Relaxed structures: Pmmn Ag3Sn(001) on I4/mmm Ca4Sb2O(001)

3 cells of Ag3Sn(001) on 4 of Ca4Sb2O(001), with [100] along [010]; the film is strained by +3.6% and −1.8% in the plane and −1.2% along its normal. The learned potential PET-MAD placed the film on the substrate, for up to three pairs of terminations. DFT then relaxed up to 6 Å on each side of the interface, with the rest of the substrate held and the rest of the film rigid, and the same atoms of each slab alone.

The interface (54 Ag, 48 Ca, 12 O, 24 Sb and 18 Sn atoms), relaxed in r2SCAN+rVV10:
156
Lattice="4.679 0 0 0 18.7159 0 0 0 50.4" pbc="T T F"
Ca 0 0 6.517
Ca 0 4.679 6.517
Ca 0 9.357 6.517
Ca 0 14.037 6.517
Sb 2.336 2.341 6.753
Sb 2.336 7.02 6.753
Sb 2.336 11.699 6.753
Sb 2.336 16.378 6.753
O 0 -0.002 8.986
Ca 0.001 2.338 9.043
O 0 4.677 8.986
Ca 2.338 4.676 9.042
Ca 0.001 7.017 9.043
O 0 9.356 8.986
Ca 2.338 9.355 9.042
Ca 0.001 11.696 9.043
O 0 14.035 8.986
Ca 2.338 14.034 9.042
Ca 0.001 16.375 9.043
Ca 2.338 18.713 9.042
Sb 2.339 2.339 11.31
Sb 2.339 7.019 11.31
Sb 2.339 11.697 11.31
Sb 2.339 16.376 11.31
Ca 0 0 11.732
Ca 0 4.679 11.732
Ca 0 9.358 11.732
Ca 0 14.037 11.732
Ca 2.339 2.339 14.486
Ca 2.339 7.019 14.486
Ca 2.339 11.697 14.486
Ca 2.339 16.376 14.486
Sb 0 0 14.908
Sb 0 4.679 14.908
Sb 0 9.358 14.908
Sb 0 14.037 14.908
Ca 2.339 0 17.172
Ca 0 2.339 17.172
O 2.339 2.339 17.172
Ca 2.339 4.679 17.172
Ca 0 7.019 17.172
O 2.339 7.019 17.172
Ca 2.339 9.358 17.172
Ca 0 11.697 17.172
O 2.339 11.697 17.172
Ca 2.339 14.037 17.172
Ca 0 16.376 17.172
O 2.339 16.376 17.172
Sb 0 0 19.436
Sb 0 4.679 19.436
Sb 0 9.358 19.436
Sb 0 14.037 19.436
Ca 2.339 2.339 19.858
Ca 2.339 7.019 19.858
Ca 2.339 11.697 19.858
Ca 2.339 16.376 19.858
Ca 0 0 22.613
Ca 0 4.679 22.613
Ca 0 9.358 22.613
Ca 0 14.037 22.613
Sb 2.339 2.339 23.035
Sb 2.339 7.019 23.035
Sb 2.339 11.697 23.035
Sb 2.339 16.376 23.035
O 0 0.004 25.135
Ca 2.34 0.022 25.226
O 0 4.666 25.239
O 0 9.36 25.209
O 0 14.027 25.177
Ca 2.34 14.017 25.237
Ca 0 16.38 25.218
Ca 0 2.334 25.286
Ca 2.34 4.666 25.285
Ca 0 7.013 25.264
Ca 2.34 9.356 25.258
Ca 0 11.689 25.277
Sb 2.34 16.383 27.374
Sb 2.34 7.025 27.492
Sb 2.34 11.715 27.546
Sb 2.34 2.287 27.587
Ca 0 9.292 28.045
Ca 0.001 4.716 28.072
Ca 0.001 14.065 28.084
Ca 0 18.696 28.088
Ag 2.341 0.942 30.327
Ag 2.341 7.267 30.303
Sn 2.341 16.555 30.284
Sn 2.341 10.439 30.394
Ag 2.341 13.484 30.42
Sn 2.341 4.041 30.503
Ag 0.001 2.44 31.088
Ag 0.001 5.633 31.14
Ag 0.001 8.902 31.15
Ag 0.001 11.993 31.091
Ag 0.001 15.028 31.096
Ag 0.001 18.078 31.117
Ag 2.341 2.486 32.87
Ag 2.341 5.712 32.89
Ag 2.341 8.773 32.883
Ag 2.341 11.909 32.875
Ag 2.341 15.063 32.885
Ag 2.341 18.111 32.865
Sn 0.001 0.941 33.636
Ag 0.001 4.08 33.636
Sn 0.001 7.246 33.598
Ag 0.001 10.373 33.666
Sn 0.001 13.488 33.652
Ag 0.001 16.575 33.66
Ag 2.341 0.988 35.431
Sn 2.341 4.107 35.428
Ag 2.341 7.227 35.431
Sn 2.341 10.346 35.428
Ag 2.341 13.466 35.431
Sn 2.341 16.584 35.428
Ag 0.003 2.553 36.247
Ag 0.001 5.662 36.244
Ag 0.003 8.791 36.247
Ag 0.001 11.9 36.244
Ag 0.003 15.03 36.247
Ag 0.001 18.139 36.244
Ag 2.341 2.543 37.941
Ag 2.341 5.672 37.941
Ag 2.341 8.781 37.941
Ag 2.341 11.91 37.941
Ag 2.341 15.02 37.941
Ag 2.341 18.149 37.941
Sn 0.001 0.988 38.758
Ag 0.002 4.108 38.755
Sn 0.001 7.227 38.758
Ag 0.002 10.346 38.755
Sn 0.001 13.466 38.758
Ag 0.002 16.585 38.755
Ag 2.339 0.987 40.548
Sn 2.34 4.106 40.527
Ag 2.339 7.226 40.548
Sn 2.34 10.345 40.527
Ag 2.339 13.465 40.548
Sn 2.34 16.584 40.527
Ag 0.003 2.507 41.315
Ag 0.002 5.705 41.314
Ag 0.003 8.745 41.315
Ag 0.002 11.944 41.314
Ag 0.003 14.984 41.315
Ag 0.002 18.182 41.314
Ag 2.344 2.498 43.079
Ag 2.342 5.715 43.077
Ag 2.344 8.737 43.079
Ag 2.342 11.954 43.077
Ag 2.344 14.975 43.079
Ag 2.342 18.192 43.077
Ag 0.003 4.106 43.662
Ag 0.003 10.345 43.662
Ag 0.003 16.584 43.662
Sn 0.001 0.991 43.928
Sn 0.001 7.23 43.928
Sn 0.001 13.468 43.928

The strained slab of Pmmn Ag3Sn(001) alone (54 Ag and 18 Sn atoms), relaxed in r2SCAN+rVV10:
72
Lattice="4.679 0 0 0 18.7159 0 0 0 26.88" pbc="T T F"
Sn 2.342 4.095 6.602
Sn 2.342 10.331 6.601
Sn 2.342 16.57 6.603
Ag 2.342 0.974 6.905
Ag 2.342 7.212 6.902
Ag 2.342 13.45 6.904
Ag 0.003 2.6 7.469
Ag 0.003 5.591 7.47
Ag 0.003 8.835 7.469
Ag 0.003 11.826 7.47
Ag 0.003 15.075 7.47
Ag 0.003 18.066 7.471
Ag 2.341 2.593 9.219
Ag 2.342 5.598 9.221
Ag 2.342 8.83 9.219
Ag 2.342 11.835 9.22
Ag 2.342 15.068 9.221
Ag 2.342 18.074 9.222
Sn 0.002 0.977 9.944
Sn 0.002 7.215 9.945
Sn 0.002 13.451 9.944
Ag 0.002 4.095 10.01
Ag 0.002 10.331 10.01
Ag 0.002 16.571 10.011
Ag 2.341 0.977 11.779
Sn 2.34 4.095 11.775
Ag 2.341 7.215 11.779
Sn 2.34 10.334 11.775
Ag 2.341 13.454 11.779
Sn 2.34 16.573 11.775
Ag 0.002 2.541 12.594
Ag 0 5.65 12.591
Ag 0.002 8.78 12.594
Ag 0 11.889 12.591
Ag 0.002 15.018 12.594
Ag 0 18.127 12.591
Ag 2.34 2.531 14.288
Ag 2.341 5.66 14.288
Ag 2.34 8.77 14.288
Ag 2.341 11.899 14.288
Ag 2.34 15.008 14.288
Ag 2.341 18.137 14.288
Sn 0.001 0.977 15.105
Ag 0.001 4.096 15.102
Sn 0.001 7.215 15.105
Ag 0.001 10.335 15.102
Sn 0.001 13.454 15.105
Ag 0.001 16.573 15.102
Ag 2.339 0.976 16.895
Sn 2.34 4.095 16.874
Ag 2.339 7.215 16.895
Sn 2.34 10.334 16.874
Ag 2.339 13.453 16.895
Sn 2.34 16.572 16.874
Ag 0.003 2.495 17.662
Ag 0.002 5.693 17.661
Ag 0.003 8.734 17.662
Ag 0.002 11.932 17.661
Ag 0.003 14.972 17.662
Ag 0.002 18.171 17.661
Ag 2.343 2.486 19.426
Ag 2.341 5.704 19.424
Ag 2.343 8.725 19.426
Ag 2.341 11.942 19.424
Ag 2.343 14.964 19.426
Ag 2.341 18.181 19.424
Ag 0.002 4.095 20.009
Ag 0.002 10.333 20.009
Ag 0.002 16.572 20.009
Sn 0 0.979 20.276
Sn 0 7.218 20.276
Sn 0 13.457 20.276
